Relaxed structures from a DFT study of Ni substituting for Ti at the (011) twin boundary in C54 TiSi2

They can include metastable forms and reference structures, such as a clean host or a free molecule. Learned potentials proposed many of the starting structures, and made any amorphous part.

A bicrystal and its third vector (NiSi128Ti63), relaxed in r2SCAN:
192
Lattice="9.5577 5.9227 0 -9.5577 5.9227 0 0 0 23.8844" pbc="T T T"
Ti -0.639 1.71 0
Ti -4.143 4.671 0
Ti 0.638 4.671 0
Ti 5.413 4.672 0
Ti -5.418 7.632 0
Ti -0.64 7.633 0
Ti 4.141 7.631 0
Ti 0.638 10.591 0
Si -3.003 2.647 1.154
Si 1.779 2.647 1.155
Si -6.558 5.609 1.155
Si -1.778 5.609 1.154
Si 2.998 5.609 1.154
Si 7.779 5.61 1.154
Si -3.003 8.572 1.153
Si 1.778 8.57 1.155
Si 0.605 0.648 1.992
Si -5.385 3.607 1.991
Si -0.605 3.609 1.992
Si 4.174 3.609 1.992
Si -4.174 6.57 1.99
Si 0.603 6.571 1.993
Si 5.381 6.571 1.993
Si -0.607 9.531 1.992
Ti -1.78 1.573 3.026
Ti -3.001 4.535 3.025
Ti 1.777 4.535 3.029
Ti 6.557 4.536 3.026
Ti -6.556 7.496 3.027
Ti -1.779 7.495 3.025
Ti 2.999 7.495 3.029
Ti 1.776 10.457 3.027
Si 0.591 2.503 3.978
Si -5.366 5.467 3.976
Si -0.59 5.471 3.981
Si 4.189 5.468 3.979
Si -4.19 8.433 3.979
Si 0.586 8.427 3.98
Si 5.364 8.432 3.979
Si -0.591 11.392 3.978
Si -1.789 3.515 5.014
Si 2.994 3.519 5.019
Si -7.77 6.478 5.015
Si -2.992 6.477 5.015
Si 1.784 6.483 5.025
Si 6.562 6.478 5.017
Si -1.786 9.44 5.018
Si 2.993 9.443 5.02
Ti -0.596 1.482 5.976
Ti -4.184 4.439 5.976
Ti 0.599 4.437 5.972
Ti 5.375 4.442 5.978
Ti -5.374 7.398 5.975
Ti -0.599 7.402 5.989
Ti 4.178 7.401 5.976
Ti 0.599 10.363 5.969
Si -2.993 2.403 6.929
Si 1.787 2.397 6.928
Si -6.565 5.356 6.928
Si -1.788 5.356 6.92
Si 2.994 5.358 6.93
Si 7.766 5.361 6.921
Si -2.99 8.328 6.923
Si 1.786 8.319 6.931
Si 0.599 0.449 7.959
Si -5.372 3.414 7.978
Si -0.584 3.417 7.974
Si 4.192 3.412 7.969
Si -4.18 6.371 7.964
Si 0.593 6.384 7.994
Si 5.367 6.372 7.976
Si -0.589 9.347 7.975
Ti -1.78 1.387 8.917
Ti -2.993 4.342 8.922
Ti 1.78 4.335 8.915
Ti 6.57 4.339 8.925
Ti -6.553 7.305 8.92
Ti -1.772 7.293 8.9
Ti 1.773 10.264 8.924
Ti 2.978 7.311 8.954
Si -0.593 5.248 9.932
Si 0.569 8.2 9.948
Si -0.599 11.19 9.936
Si 0.612 2.294 9.95
Si -5.369 5.276 9.95
Si 4.181 5.263 9.953
Si -4.156 8.239 9.956
Si 5.391 8.227 9.957
Si -1.772 3.266 10.796
Si 3.002 3.263 10.79
Si -7.771 6.222 10.788
Si -3.021 6.227 10.772
Si 1.794 6.186 10.794
Si 6.566 6.221 10.791
Si -1.709 9.194 10.802
Si 3.009 9.205 10.796
Ti -0.623 1.24 11.942
Ti -4.115 4.218 11.942
Ti 0.647 4.154 11.942
Ti 5.442 4.177 11.942
Ti -5.387 7.183 11.942
Ni -0.513 7.21 11.943
Ti 4.145 7.167 11.942
Ti 0.62 10.145 11.942
Si -1.772 3.267 13.089
Si 3.002 3.264 13.095
Si -7.771 6.222 13.097
Si -3.021 6.227 13.112
Si 1.794 6.186 13.091
Si 6.566 6.221 13.094
Si -1.709 9.194 13.083
Si 3.009 9.205 13.089
Si 0.612 2.294 13.934
Si -5.369 5.276 13.935
Si 4.181 5.263 13.931
Si -4.155 8.239 13.929
Si 0.569 8.201 13.936
Si 5.391 8.227 13.927
Si -0.599 11.191 13.949
Si -0.593 5.248 13.953
Ti 2.978 7.311 14.931
Ti -1.78 1.387 14.968
Ti -2.993 4.343 14.963
Ti 1.78 4.335 14.97
Ti 6.57 4.339 14.959
Ti -6.553 7.305 14.965
Ti -1.772 7.293 14.985
Ti 1.773 10.265 14.961
Si 0.599 0.449 15.925
Si -5.372 3.414 15.907
Si -0.584 3.417 15.911
Si 4.192 3.413 15.916
Si -4.18 6.371 15.92
Si 0.593 6.385 15.891
Si 5.367 6.372 15.908
Si -0.589 9.348 15.91
Si -2.993 2.403 16.956
Si 1.787 2.397 16.957
Si -6.565 5.356 16.957
Si -1.788 5.356 16.965
Si 2.994 5.358 16.955
Si 7.766 5.361 16.963
Si -2.99 8.328 16.962
Si 1.786 8.319 16.954
Ti -0.596 1.482 17.909
Ti -4.183 4.439 17.909
Ti 0.599 4.437 17.912
Ti 5.375 4.442 17.907
Ti -5.373 7.398 17.91
Ti -0.599 7.402 17.895
Ti 4.178 7.401 17.909
Ti 0.599 10.363 17.916
Si -1.789 3.515 18.871
Si 2.994 3.519 18.866
Si -7.769 6.478 18.869
Si -2.992 6.477 18.87
Si 1.785 6.484 18.86
Si 6.562 6.478 18.868
Si -1.786 9.44 18.867
Si 2.993 9.443 18.865
Si 0.591 2.503 19.907
Si -5.366 5.467 19.909
Si -0.59 5.471 19.904
Si 4.189 5.468 19.905
Si -4.19 8.433 19.906
Si 0.586 8.427 19.905
Si 5.364 8.432 19.906
Si -0.591 11.392 19.907
Ti -1.78 1.573 20.858
Ti -3.001 4.535 20.86
Ti 1.777 4.535 20.856
Ti 6.557 4.536 20.859
Ti -6.556 7.496 20.858
Ti -1.779 7.495 20.86
Ti 2.999 7.495 20.855
Ti 1.776 10.457 20.857
Si 0.605 0.648 21.893
Si -5.385 3.607 21.894
Si -0.605 3.609 21.893
Si 4.174 3.609 21.893
Si -4.174 6.57 21.895
Si 0.603 6.572 21.891
Si 5.381 6.571 21.891
Si -0.607 9.531 21.893
Si -3.003 2.647 22.731
Si 1.779 2.647 22.73
Si -6.558 5.609 22.73
Si -1.778 5.609 22.731
Si 2.998 5.609 22.73
Si 7.779 5.61 22.73
Si -3.003 8.572 22.731
Si 1.778 8.57 22.73

A bicrystal and its third vector (NiSi32Ti15), relaxed in r2SCAN:
48
Lattice="4.7789 0 0 0 5.9227 0 -0.0001 -0.0001 23.812" pbc="T T T"
Ti 4.128 1.714 0
Ti 0.626 4.676 0.001
Si 1.766 2.655 1.155
Si 2.989 5.615 1.155
Si 0.593 0.654 1.991
Si 4.162 3.613 1.991
Ti 2.988 1.58 3.028
Ti 1.766 4.543 3.029
Si 0.574 2.516 3.981
Si 4.18 5.479 3.98
Si 1.774 0.562 5.014
Si 2.986 3.526 5.016
Ti 4.168 1.489 5.989
Ti 0.592 4.449 5.97
Si 1.779 2.414 6.926
Si 2.979 5.361 6.917
Si 0.591 0.47 7.994
Si 4.188 3.444 7.987
Ti 2.983 1.382 8.919
Ti 1.783 4.329 8.917
Si 0.582 2.273 9.939
Si 4.198 5.267 9.914
Si 1.771 0.237 10.753
Si 3.098 3.269 10.775
Ni 4.409 1.18 11.907
Ti 0.699 4.136 11.906
Si 3.1 3.266 13.038
Si 1.771 0.238 13.06
Si 0.583 2.272 13.874
Si 4.199 5.265 13.899
Ti 2.984 1.38 14.894
Ti 1.784 4.327 14.895
Si 0.593 0.469 15.819
Si 4.19 3.443 15.826
Si 1.78 2.412 16.887
Si 2.98 5.359 16.895
Ti 4.169 1.488 17.824
Ti 0.593 4.447 17.843
Si 1.776 0.56 18.798
Si 2.987 3.525 18.797
Si 0.576 2.515 19.832
Si 4.181 5.478 19.833
Ti 2.989 1.579 20.784
Ti 1.767 4.542 20.784
Si 0.594 0.653 21.822
Si 4.163 3.613 21.822
Si 1.766 2.654 22.658
Si 2.99 5.614 22.658
